Relaxed structures from a DFT study of Ni at the (11-22)[1-100] symmetric tilt grain boundary in hcp Ru

They can include metastable forms and reference structures, such as a clean host or a free molecule. Learned potentials proposed many of the starting structures, and made any amorphous part.

A slab (NiRu176, net moment 0.4 μB), relaxed in r2SCAN with the first 24 atoms held:
177
Lattice="9.3673 5.0477 0 0 10.0955 0 0 0 36.82" pbc="T T F"
Ru 3.11 3.058 16.586
Ru 3.917 5.582 16.586
Ru 8.601 5.582 16.586
Ru 3.11 8.106 16.586
Ru 7.793 8.106 16.586
Ru 3.917 10.629 16.586
Ru 8.601 10.63 16.586
Ru 7.793 13.153 16.586
Ru 0.765 2.327 17.836
Ru 1.579 4.851 17.836
Ru 6.262 4.851 17.836
Ru 0.765 7.375 17.836
Ru 5.448 7.375 17.836
Ru 1.579 9.899 17.836
Ru 6.262 9.899 17.836
Ru 5.448 12.423 17.836
Ru 3.112 3.066 19.086
Ru 3.915 5.59 19.086
Ru 8.599 5.59 19.086
Ru 3.112 8.114 19.086
Ru 7.795 8.114 19.086
Ru 3.915 10.637 19.086
Ru 8.599 10.637 19.086
Ru 7.795 13.161 19.086
Ru 1.539 1.993 6.497
Ru 0.804 4.513 6.497
Ru 5.488 4.513 6.497
Ru 1.539 7.041 6.497
Ru 6.223 7.041 6.497
Ru 0.804 9.56 6.497
Ru 5.488 9.56 6.497
Ru 6.223 12.088 6.497
Ru 3.141 3.807 7.473
Ru 3.887 6.331 7.471
Ru 8.57 6.331 7.471
Ru 3.141 8.855 7.473
Ru 7.825 8.855 7.473
Ru 3.887 11.379 7.471
Ru 8.57 11.379 7.471
Ru 7.825 13.903 7.473
Ru 0.764 3.061 8.645
Ru 5.447 3.061 8.645
Ru 1.58 5.585 8.644
Ru 6.264 5.585 8.644
Ru 0.764 8.108 8.645
Ru 5.447 8.108 8.645
Ru 1.58 10.633 8.644
Ru 6.264 10.633 8.644
Ru 3.132 2.359 9.763
Ru 3.895 4.882 9.761
Ru 8.579 4.882 9.761
Ru 3.132 7.407 9.763
Ru 7.815 7.407 9.763
Ru 3.895 9.93 9.761
Ru 8.579 9.93 9.761
Ru 7.815 12.454 9.763
Ru 0.779 1.607 10.931
Ru 1.565 4.131 10.931
Ru 6.249 4.131 10.931
Ru 0.779 6.655 10.931
Ru 5.463 6.655 10.931
Ru 1.565 9.179 10.931
Ru 6.249 9.178 10.931
Ru 5.463 11.703 10.931
Ru 3.905 3.428 12.053
Ru 3.122 5.951 12.052
Ru 7.806 5.951 12.052
Ru 3.905 8.475 12.053
Ru 8.589 8.475 12.053
Ru 3.122 10.999 12.052
Ru 7.806 10.999 12.052
Ru 8.589 13.523 12.053
Ru 1.561 2.684 13.21
Ru 0.783 5.208 13.21
Ru 5.466 5.208 13.21
Ru 1.561 7.731 13.21
Ru 6.245 7.731 13.21
Ru 0.783 10.256 13.21
Ru 5.466 10.256 13.21
Ru 6.245 12.779 13.21
Ru 3.119 4.49 14.332
Ru 7.803 4.49 14.332
Ru 3.91 7.013 14.333
Ru 8.593 7.013 14.333
Ru 3.119 9.537 14.331
Ru 7.803 9.537 14.332
Ru 3.91 12.06 14.333
Ru 8.593 12.06 14.333
Ru 1.58 1.245 15.513
Ru 0.765 3.768 15.511
Ru 5.448 3.768 15.511
Ru 1.58 6.293 15.513
Ru 6.263 6.293 15.513
Ru 0.765 8.816 15.511
Ru 5.448 8.816 15.511
Ru 6.263 11.341 15.513
Ru 1.581 1.254 20.162
Ru 0.763 3.776 20.162
Ru 5.446 3.777 20.164
Ru 1.581 6.301 20.162
Ru 6.264 6.302 20.163
Ru 0.762 8.825 20.163
Ru 5.446 8.825 20.164
Ru 6.264 11.349 20.163
Ru 3.122 4.498 21.345
Ru 7.804 4.497 21.344
Ru 3.909 7.021 21.342
Ru 8.592 7.021 21.342
Ru 3.121 9.545 21.344
Ru 7.804 9.545 21.344
Ru 3.908 12.069 21.343
Ru 8.591 12.069 21.343
Ru 1.563 2.693 22.46
Ru 0.782 5.218 22.461
Ru 5.466 5.217 22.463
Ru 1.564 7.739 22.46
Ru 6.247 7.739 22.461
Ru 0.783 10.264 22.461
Ru 5.466 10.265 22.462
Ru 6.246 12.789 22.461
Ru 3.907 3.427 23.62
Ru 3.123 5.95 23.618
Ru 7.806 5.952 23.621
Ru 3.906 8.475 23.62
Ru 8.589 8.476 23.618
Ru 3.122 11 23.621
Ru 7.803 10.999 23.618
Ru 8.59 13.523 23.617
Ru 0.782 1.631 24.75
Ru 0.784 6.674 24.75
Ru 1.561 4.153 24.752
Ru 6.242 4.154 24.757
Ru 5.467 6.679 24.757
Ru 1.561 9.2 24.752
Ru 6.243 9.203 24.755
Ru 5.468 11.727 24.755
Ru 3.122 2.343 25.892
Ru 3.907 4.867 25.893
Ru 8.592 4.867 25.895
Ru 3.12 7.392 25.891
Ru 7.806 7.392 25.889
Ru 3.909 9.916 25.892
Ru 8.591 9.922 25.885
Ru 7.804 12.443 25.89
Ru 0.787 3.091 27.042
Ru 0.79 8.135 27.039
Ru 1.554 10.664 27.045
Ru 5.472 3.089 27.056
Ru 1.555 5.614 27.054
Ru 6.241 5.615 27.058
Ru 5.475 8.138 27.056
Ru 6.239 10.659 27.057
Ru 3.111 3.792 28.174
Ru 3.927 6.322 28.175
Ru 8.6 6.323 28.169
Ru 3.108 8.837 28.167
Ru 7.788 8.847 28.163
Ru 3.919 11.364 28.183
Ru 8.604 11.367 28.174
Ru 7.787 13.882 28.176
Ru 1.566 2.027 29.328
Ru 0.796 4.544 29.331
Ru 5.476 4.536 29.348
Ru 1.547 7.062 29.337
Ru 0.801 9.574 29.346
Ru 5.495 9.59 29.348
Ru 6.228 12.113 29.346
Ru 6.234 7.06 29.358
Ru 3.886 2.722 30.336
Ru 3.146 5.252 30.321
Ru 7.846 5.265 30.326
Ru 3.882 7.784 30.321
Ru 3.115 10.278 30.34
Ru 7.826 10.282 30.318
Ru 8.561 12.818 30.332
Ru 8.588 7.774 30.357
Ni 0.736 0.899 31.319

A slab (NiRu175, net moment 0.9 μB), relaxed in r2SCAN with the first 24 atoms held:
176
Lattice="9.3673 5.0477 0 0 10.0955 0 0 0 36.82" pbc="T T F"
Ru 3.11 3.058 16.586
Ru 3.917 5.582 16.586
Ru 8.601 5.582 16.586
Ru 3.11 8.106 16.586
Ru 7.793 8.106 16.586
Ru 3.917 10.629 16.586
Ru 8.601 10.63 16.586
Ru 7.793 13.153 16.586
Ru 0.765 2.327 17.836
Ru 1.579 4.851 17.836
Ru 6.262 4.851 17.836
Ru 0.765 7.375 17.836
Ru 5.448 7.375 17.836
Ru 1.579 9.899 17.836
Ru 6.262 9.899 17.836
Ru 5.448 12.423 17.836
Ru 3.112 3.066 19.086
Ru 3.915 5.59 19.086
Ru 8.599 5.59 19.086
Ru 3.112 8.114 19.086
Ru 7.795 8.114 19.086
Ru 3.915 10.637 19.086
Ru 8.599 10.637 19.086
Ru 7.795 13.161 19.086
Ru 1.54 1.993 6.497
Ru 0.805 4.513 6.497
Ru 5.488 4.513 6.497
Ru 1.539 7.041 6.497
Ru 6.223 7.041 6.497
Ru 0.804 9.56 6.497
Ru 5.488 9.56 6.497
Ru 6.223 12.088 6.497
Ru 3.142 3.807 7.472
Ru 3.887 6.331 7.471
Ru 8.57 6.331 7.471
Ru 3.142 8.855 7.472
Ru 7.825 8.855 7.473
Ru 3.887 11.379 7.471
Ru 8.571 11.379 7.471
Ru 7.825 13.902 7.473
Ru 0.764 3.06 8.645
Ru 5.447 3.061 8.645
Ru 1.58 5.585 8.644
Ru 6.264 5.585 8.644
Ru 0.764 8.108 8.645
Ru 5.447 8.108 8.645
Ru 1.58 10.633 8.644
Ru 6.264 10.633 8.643
Ru 3.132 2.359 9.762
Ru 3.895 4.882 9.761
Ru 8.579 4.882 9.761
Ru 3.132 7.406 9.762
Ru 7.815 7.407 9.762
Ru 3.895 9.93 9.761
Ru 8.579 9.93 9.761
Ru 7.815 12.454 9.762
Ru 0.779 1.607 10.931
Ru 1.565 4.131 10.931
Ru 6.249 4.131 10.931
Ru 0.779 6.655 10.931
Ru 5.463 6.655 10.931
Ru 1.565 9.178 10.931
Ru 6.249 9.178 10.931
Ru 5.463 11.703 10.931
Ru 3.905 3.428 12.053
Ru 3.122 5.951 12.052
Ru 7.806 5.951 12.052
Ru 3.905 8.475 12.053
Ru 8.589 8.475 12.053
Ru 3.122 10.999 12.052
Ru 7.806 10.999 12.052
Ru 8.589 13.523 12.053
Ru 1.561 2.684 13.21
Ru 0.783 5.208 13.21
Ru 5.466 5.208 13.21
Ru 1.561 7.731 13.21
Ru 6.245 7.731 13.21
Ru 0.783 10.256 13.21
Ru 5.466 10.256 13.21
Ru 6.245 12.779 13.21
Ru 3.119 4.49 14.332
Ru 7.803 4.49 14.332
Ru 3.91 7.013 14.333
Ru 8.593 7.013 14.333
Ru 3.119 9.538 14.331
Ru 7.803 9.537 14.332
Ru 3.91 12.06 14.333
Ru 8.594 12.06 14.333
Ru 1.58 1.245 15.513
Ru 0.765 3.768 15.511
Ru 5.448 3.768 15.511
Ru 1.579 6.293 15.513
Ru 6.263 6.293 15.513
Ru 0.765 8.816 15.511
Ru 5.449 8.816 15.511
Ru 6.263 11.34 15.513
Ru 1.581 1.253 20.161
Ru 0.763 3.778 20.163
Ru 5.446 3.778 20.164
Ru 1.581 6.301 20.162
Ru 6.264 6.301 20.163
Ru 0.762 8.824 20.165
Ru 5.447 8.825 20.164
Ru 6.264 11.349 20.163
Ru 3.121 4.498 21.345
Ru 7.804 4.498 21.344
Ru 3.908 7.022 21.343
Ru 8.592 7.021 21.342
Ru 3.12 9.545 21.344
Ru 7.804 9.545 21.345
Ru 3.908 12.069 21.342
Ru 8.591 12.069 21.344
Ru 1.563 2.691 22.462
Ru 0.782 5.218 22.462
Ru 5.465 5.218 22.463
Ru 1.563 7.741 22.46
Ru 6.246 7.74 22.462
Ru 0.784 10.266 22.461
Ru 5.466 10.266 22.462
Ru 6.248 12.788 22.462
Ru 3.908 3.425 23.619
Ru 3.122 5.947 23.62
Ru 7.805 5.95 23.618
Ru 3.906 8.475 23.616
Ru 8.589 8.475 23.618
Ru 3.123 11.001 23.617
Ru 7.806 10.999 23.621
Ru 8.59 13.523 23.617
Ru 0.78 1.632 24.749
Ru 1.559 4.155 24.751
Ru 6.245 4.154 24.757
Ru 0.785 6.683 24.758
Ru 5.469 6.678 24.76
Ru 1.56 9.207 24.763
Ru 6.245 9.202 24.756
Ru 5.468 11.728 24.756
Ru 3.119 2.342 25.885
Ru 3.909 4.867 25.888
Ru 8.589 4.865 25.885
Ru 3.121 7.389 25.889
Ru 7.808 7.39 25.889
Ru 3.912 9.914 25.881
Ru 8.591 9.913 25.889
Ru 7.8 12.434 25.895
Ru 0.798 3.104 27.042
Ru 1.558 10.658 27.038
Ru 5.476 3.095 27.059
Ru 1.554 5.614 27.056
Ru 6.252 5.617 27.063
Ru 0.784 8.137 27.052
Ru 5.474 8.139 27.055
Ru 6.227 10.665 27.062
Ru 3.095 3.796 28.168
Ru 3.925 6.312 28.167
Ru 8.63 6.314 28.171
Ru 3.112 8.828 28.152
Ru 7.791 8.838 28.16
Ru 3.893 11.366 28.164
Ru 8.604 11.357 28.18
Ru 7.793 13.887 28.17
Ni 1.546 2.024 29.272
Ru 0.82 4.525 29.336
Ru 1.538 7.07 29.345
Ru 5.476 9.595 29.347
Ru 5.487 4.541 29.357
Ru 6.233 7.07 29.36
Ru 0.841 9.619 29.374
Ru 6.219 12.112 29.355
Ru 3.862 2.705 30.289
Ru 3.145 5.264 30.306
Ru 7.832 5.256 30.313
Ru 3.888 7.79 30.313
Ru 8.597 7.778 30.296
Ru 3.08 10.276 30.299
Ru 7.812 10.284 30.317
Ru 8.577 12.825 30.314
